Relaxed structures from a DFT study of the gas-phase silylation Nb((CH3)3CN)(N(CH3)2)3 + Si2H6 → Nb((CH3)3CN)(N(CH3)2)2(SiH3) + SiH3N(CH3)2

They can include metastable forms and fragments. Learned potentials proposed many of the starting structures.

A free molecule (8 C, 24 H, 3 N, 1 Nb and 1 Si atoms, singlet), relaxed in ωB97X-D3(BJ):
37
pbc="F F F"
Nb -0.175 0.539 -0.574
C 1.389 -2.619 1.285
H 0.641 -3.177 0.701
H 1.739 -3.262 2.109
H 2.247 -2.397 0.632
C 0.783 -1.317 1.83
C 1.851 -0.506 2.578
H 2.245 -1.077 3.435
H 1.423 0.437 2.949
H 2.685 -0.26 1.904
C -0.397 -1.63 2.76
H -0.827 -0.697 3.157
H -0.072 -2.251 3.61
H -1.184 -2.172 2.213
N 0.307 -0.519 0.722
C 1.181 -1.414 -2.565
H 1.491 -1.866 -1.614
H 0.611 -2.168 -3.141
H 2.088 -1.164 -3.146
N 0.379 -0.228 -2.317
C -0.076 0.388 -3.554
H 0.778 0.696 -4.185
H -0.672 1.293 -3.353
H -0.706 -0.303 -4.146
C -2.911 0.98 0.865
H -2.466 0.264 1.568
H -3.153 1.908 1.415
H -3.862 0.556 0.489
N -1.989 1.245 -0.224
C -2.531 2.177 -1.2
H -3.428 1.774 -1.708
H -2.808 3.136 -0.724
H -1.783 2.419 -1.975
Si 1.513 2.476 -0.039
H 1.413 3.649 -0.971
H 1.333 3.05 1.33
H 2.942 2.039 -0.113

The products' complex (10 C, 33 H, 4 N, 1 Nb and 2 Si atoms, singlet), relaxed in ωB97X-D3(BJ):
50
pbc="F F F"
Nb -0.069 0.246 -0.584
C 2.61 -1.593 1.896
H 3.013 -2.451 2.458
H 3.274 -1.391 1.041
H 2.625 -0.71 2.553
C 1.183 -1.878 1.406
C 1.175 -3.113 0.49
H 1.841 -2.967 -0.371
H 0.159 -3.295 0.106
H 1.507 -4.007 1.041
C 0.25 -2.139 2.599
H 0.585 -3.02 3.169
H 0.231 -1.278 3.282
H -0.776 -2.326 2.246
N 0.703 -0.735 0.654
C 0.129 -0.245 -3.536
H -0.875 0.188 -3.418
H 0.729 0.454 -4.15
H 0.017 -1.188 -4.106
N 0.748 -0.495 -2.246
C 2.071 -1.069 -2.397
H 2.563 -1.158 -1.421
H 2.712 -0.434 -3.039
H 2.017 -2.072 -2.864
C -2.723 0.966 -1.651
H -2.027 1.775 -1.948
H -3.537 1.437 -1.061
H -3.175 0.579 -2.585
N -2.024 -0.067 -0.921
C -2.853 -1.194 -0.567
H -3.296 -1.673 -1.463
H -3.693 -0.902 0.097
H -2.256 -1.953 -0.041
C -1.855 1.192 1.889
H -2.074 1.759 2.813
H -1.587 0.161 2.153
H -2.762 1.165 1.269
N -0.752 1.816 1.125
C -1.179 3.151 0.661
H -1.508 3.778 1.509
H -0.35 3.659 0.153
H -2.018 3.054 -0.042
Si 0.683 1.93 2.187
H 1.973 2.041 1.49
H 0.466 3.18 2.977
H 0.665 0.798 3.13
Si 1.568 2.198 -1.306
H 1.7 3.501 -0.569
H 1.216 2.63 -2.704
H 2.974 1.695 -1.405
